Relaxed structures: P6/mmm HfB2(11-20) on I4/mcm KN3(112)

5 cells of HfB2(11-20) on 2 of KN3(112), with [1-100] along [11-1]; the film is strained by +1.4% and −1.4% in the plane and +0.4% along its normal. The learned potential PET-MAD placed the film on the substrate, for up to three pairs of terminations. DFT then relaxed up to 6 Å on each side of the interface, with the rest of the substrate held and the rest of the film rigid, and the same atoms of each slab alone.

The interface (80 B, 40 Hf, 28 K and 84 N atoms), relaxed in r2SCAN+rVV10:
232
Lattice="5.5027 0 0 0 17.1358 0 0 0 44.8" pbc="T T F"
N 0.662 6.427 7.004
N 0.662 14.995 7.004
N 5.132 0.967 7.607
N 5.136 2.143 7.605
N 5.138 3.32 7.597
K 2.355 4.36 7.57
N 5.174 6.428 7.62
K 2.354 8.493 7.569
N 5.132 9.535 7.607
N 5.136 10.711 7.605
N 5.138 11.888 7.597
K 2.355 12.928 7.57
N 5.174 14.996 7.62
K 2.354 17.061 7.569
N 4.171 6.428 8.245
N 4.171 14.996 8.245
N 2.657 2.143 9.4
N 2.657 10.711 9.4
N 1.78 2.145 10.184
K 4.556 4.296 10.246
K 4.552 8.562 10.248
N 1.78 10.713 10.184
K 4.556 12.864 10.246
K 4.552 17.13 10.248
N 1.808 5.249 10.258
N 1.808 6.424 10.252
N 1.805 7.598 10.251
N 1.808 13.817 10.258
N 1.808 14.992 10.252
N 1.805 16.166 10.251
N 0.905 2.145 10.967
N 0.905 10.713 10.967
N 4.923 6.426 12.212
N 4.923 14.994 12.212
K 1.251 0 12.954
N 4.003 0.96 12.954
N 4.003 2.142 12.954
N 4.003 3.324 12.954
K 1.251 4.284 12.954
N 4.003 6.426 12.954
K 1.251 8.568 12.954
N 4.003 9.528 12.954
N 4.003 10.71 12.954
N 4.003 11.892 12.954
K 1.251 12.852 12.954
N 4.003 14.994 12.954
N 3.083 6.426 13.695
N 3.083 14.994 13.695
N 1.587 2.142 14.901
N 1.587 10.71 14.901
K 3.419 0 15.642
N 0.667 2.142 15.642
K 3.419 4.284 15.642
N 0.667 5.244 15.642
N 0.667 6.426 15.642
N 0.667 7.608 15.642
K 3.419 8.568 15.642
N 0.667 10.71 15.642
K 3.419 12.852 15.642
N 0.667 13.812 15.642
N 0.667 14.994 15.642
N 0.667 16.176 15.642
N 5.25 2.142 16.384
N 5.25 10.71 16.384
N 3.755 6.426 17.59
N 3.755 14.994 17.59
K 0.084 0 18.331
N 2.835 0.96 18.331
N 2.835 2.142 18.331
N 2.835 3.324 18.331
K 0.084 4.284 18.331
N 2.835 6.426 18.331
K 0.084 8.568 18.331
N 2.835 9.528 18.331
N 2.835 10.71 18.331
N 2.835 11.892 18.331
K 0.084 12.852 18.331
N 2.835 14.994 18.331
N 1.915 6.426 19.073
N 1.915 14.994 19.073
N 0.406 10.719 20.257
N 0.378 2.147 20.385
K 2.406 12.932 20.821
K 2.35 8.63 21.004
K 2.228 0.051 21.146
K 2.316 4.259 21.067
N 5.1 5.271 21.099
N 5.118 6.447 21.097
N 5.132 7.625 21.097
N 5.056 10.7 21.067
N 5.039 13.862 21.054
N 4.992 15.038 21.09
N 4.949 16.215 21.127
N 4.999 2.167 21.164
N 4.117 2.185 21.942
N 4.202 10.683 21.877
N 2.71 6.442 22.768
N 1.593 12.03 23.046
N 2.613 14.807 23.541
N 1.928 6.686 23.605
N 1.558 1.1 23.702
N 1.569 11.086 23.712
K 4.546 12.757 23.908
N 1.565 2.232 23.973
K 4.424 8.648 24.025
K 4.372 4.338 24.109
K 4.309 0.127 24.164
N 1.573 3.371 24.309
N 1.142 6.939 24.442
N 1.528 10.115 24.397
N 2.307 14.443 24.562
N 0.452 15.712 25.654
Hf 1.495 10.435 26.64
Hf 1.474 14.009 26.604
Hf 1.428 0.164 26.681
Hf 1.507 3.624 26.658
Hf 1.446 7.022 26.663
B 3.355 1.897 26.814
B 5.104 1.904 26.819
B 3.346 5.335 26.83
B 3.38 12.22 26.811
B 5.123 12.222 26.808
B 5.043 15.625 26.77
B 5.103 5.318 26.856
B 3.357 8.747 26.86
B 5.103 8.761 26.874
B 3.311 15.648 26.906
Hf 4.207 0.219 28.348
B 0.564 1.925 28.318
B 2.385 1.911 28.318
Hf 4.23 3.62 28.319
B 0.565 5.332 28.334
B 2.385 5.34 28.329
Hf 4.223 7.042 28.327
B 0.568 8.764 28.337
B 2.385 8.763 28.331
Hf 4.234 10.489 28.305
B 0.575 12.19 28.294
B 2.392 12.208 28.29
Hf 4.215 13.91 28.336
B 2.36 15.623 28.341
B 0.539 15.63 28.363
Hf 1.469 0.212 29.936
B 3.297 1.924 29.918
B 5.147 1.922 29.918
Hf 1.471 3.626 29.918
B 3.3 5.341 29.92
B 5.151 5.343 29.924
Hf 1.475 7.054 29.924
B 3.301 8.768 29.921
B 5.152 8.771 29.923
Hf 1.475 10.486 29.907
B 3.301 12.194 29.905
B 5.15 12.197 29.904
Hf 1.471 13.906 29.927
B 3.288 15.625 29.93
B 5.141 15.625 29.917
Hf 4.22 0.206 31.5
B 0.549 1.922 31.492
B 2.393 1.92 31.49
Hf 4.225 3.631 31.502
B 0.55 5.343 31.49
B 2.395 5.344 31.489
Hf 4.223 7.057 31.501
B 0.551 8.772 31.489
B 2.396 8.771 31.488
Hf 4.225 10.485 31.495
B 0.551 12.194 31.484
B 2.395 12.196 31.482
Hf 4.221 13.908 31.496
B 0.547 15.625 31.489
B 2.389 15.624 31.491
Hf 1.472 0.203 33.061
B 3.304 1.917 33.061
B 5.141 1.917 33.062
Hf 1.472 3.63 33.061
B 3.304 5.344 33.061
B 5.141 5.344 33.062
Hf 1.472 7.057 33.061
B 3.304 8.771 33.061
B 5.141 8.771 33.062
Hf 1.472 10.484 33.061
B 3.304 12.198 33.061
B 5.141 12.198 33.062
Hf 1.472 13.912 33.061
B 3.304 15.625 33.061
B 5.141 15.625 33.062
Hf 4.223 0.203 34.639
B 0.551 1.916 34.62
B 2.393 1.915 34.619
Hf 4.223 3.63 34.639
B 0.551 5.343 34.62
B 2.393 5.342 34.619
Hf 4.223 7.058 34.639
B 0.551 8.77 34.62
B 2.393 8.769 34.619
Hf 4.223 10.485 34.639
B 0.551 12.197 34.62
B 2.393 12.196 34.619
Hf 4.223 13.912 34.639
B 0.551 15.624 34.62
B 2.393 15.624 34.619
Hf 1.472 0.203 36.207
B 3.307 1.915 36.204
B 5.139 1.916 36.203
Hf 1.472 3.63 36.207
B 3.307 5.342 36.204
B 5.139 5.343 36.203
Hf 1.472 7.057 36.207
B 3.307 8.769 36.204
B 5.139 8.77 36.203
Hf 1.472 10.484 36.207
B 3.307 12.197 36.204
B 5.139 12.197 36.203
Hf 1.472 13.911 36.207
B 3.307 15.624 36.204
B 5.139 15.624 36.203
B 0.59 1.915 37.714
B 2.353 1.917 37.712
B 0.59 5.343 37.714
B 2.353 5.344 37.712
B 0.59 8.77 37.714
B 2.353 8.771 37.712
B 0.59 12.197 37.714
B 2.353 12.198 37.712
B 0.59 15.624 37.714
B 2.353 15.625 37.712
Hf 4.224 0.202 37.791
Hf 4.224 3.629 37.791
Hf 4.224 7.056 37.791
Hf 4.224 10.483 37.791
Hf 4.224 13.91 37.791

The strained slab of P6/mmm HfB2(11-20) alone (80 B and 40 Hf atoms), relaxed in r2SCAN+rVV10:
120
Lattice="5.5027 0 0 0 17.1358 0 0 0 25.6" pbc="T T F"
Hf 1.473 0.248 7.236
Hf 1.473 3.675 7.236
Hf 1.473 7.102 7.236
Hf 1.473 10.529 7.236
Hf 1.473 13.957 7.236
B 3.347 1.962 7.357
B 5.101 1.962 7.357
B 3.347 5.389 7.357
B 5.102 5.389 7.357
B 3.347 8.816 7.357
B 5.102 8.816 7.357
B 3.347 12.243 7.357
B 5.101 12.243 7.357
B 3.346 15.67 7.357
B 5.102 15.67 7.356
Hf 4.224 0.248 8.841
B 0.564 1.962 8.845
B 2.382 1.962 8.845
Hf 4.224 3.675 8.841
B 0.564 5.389 8.846
B 2.382 5.389 8.846
Hf 4.224 7.103 8.841
B 0.564 8.816 8.846
B 2.382 8.816 8.846
Hf 4.224 10.53 8.841
B 0.564 12.243 8.845
B 2.382 12.243 8.846
Hf 4.224 13.957 8.841
B 0.564 15.67 8.846
B 2.382 15.67 8.846
Hf 1.473 0.248 10.449
B 3.299 1.962 10.438
B 5.15 1.962 10.438
Hf 1.473 3.675 10.449
B 3.299 5.389 10.438
B 5.15 5.389 10.438
Hf 1.473 7.103 10.449
B 3.299 8.816 10.438
B 5.15 8.816 10.438
Hf 1.473 10.53 10.449
B 3.299 12.243 10.438
B 5.15 12.243 10.438
Hf 1.473 13.957 10.449
B 3.299 15.67 10.438
B 5.15 15.67 10.438
Hf 4.224 0.248 12.019
B 0.55 1.962 12.01
B 2.395 1.962 12.009
Hf 4.224 3.675 12.019
B 0.55 5.389 12.01
B 2.395 5.389 12.01
Hf 4.224 7.103 12.019
B 0.55 8.816 12.01
B 2.395 8.816 12.009
Hf 4.224 10.53 12.019
B 0.55 12.243 12.01
B 2.395 12.243 12.009
Hf 4.224 13.957 12.019
B 0.55 15.67 12.01
B 2.395 15.67 12.009
Hf 1.473 0.248 13.582
B 3.305 1.962 13.582
B 5.142 1.962 13.582
Hf 1.473 3.675 13.582
B 3.305 5.389 13.582
B 5.142 5.389 13.582
Hf 1.473 7.103 13.582
B 3.305 8.816 13.582
B 5.142 8.816 13.582
Hf 1.473 10.53 13.582
B 3.305 12.243 13.582
B 5.142 12.243 13.582
Hf 1.473 13.957 13.582
B 3.305 15.671 13.582
B 5.142 15.671 13.582
B 0.552 1.961 15.141
B 2.394 1.96 15.14
B 0.552 5.388 15.141
B 2.394 5.387 15.14
B 0.552 8.815 15.141
B 2.394 8.815 15.14
B 0.552 12.243 15.141
B 2.394 12.242 15.14
B 0.552 15.67 15.141
B 2.394 15.669 15.14
Hf 4.224 0.249 15.16
Hf 4.224 3.676 15.16
Hf 4.224 7.103 15.16
Hf 4.224 10.53 15.16
Hf 4.224 13.957 15.16
Hf 1.473 0.248 16.727
B 3.308 1.96 16.724
B 5.14 1.961 16.724
Hf 1.473 3.675 16.727
B 3.308 5.388 16.724
B 5.14 5.388 16.724
Hf 1.473 7.102 16.727
B 3.308 8.815 16.724
B 5.14 8.815 16.724
Hf 1.473 10.529 16.727
B 3.308 12.242 16.724
B 5.14 12.242 16.724
Hf 1.473 13.956 16.727
B 3.308 15.669 16.724
B 5.14 15.669 16.724
B 0.592 1.96 18.235
B 2.354 1.962 18.233
B 0.592 5.388 18.235
B 2.354 5.389 18.233
B 0.592 8.815 18.235
B 2.354 8.816 18.233
B 0.592 12.242 18.235
B 2.354 12.243 18.233
B 0.592 15.669 18.235
B 2.354 15.67 18.233
Hf 4.225 0.247 18.311
Hf 4.225 3.674 18.311
Hf 4.225 7.101 18.311
Hf 4.225 10.528 18.311
Hf 4.225 13.955 18.311
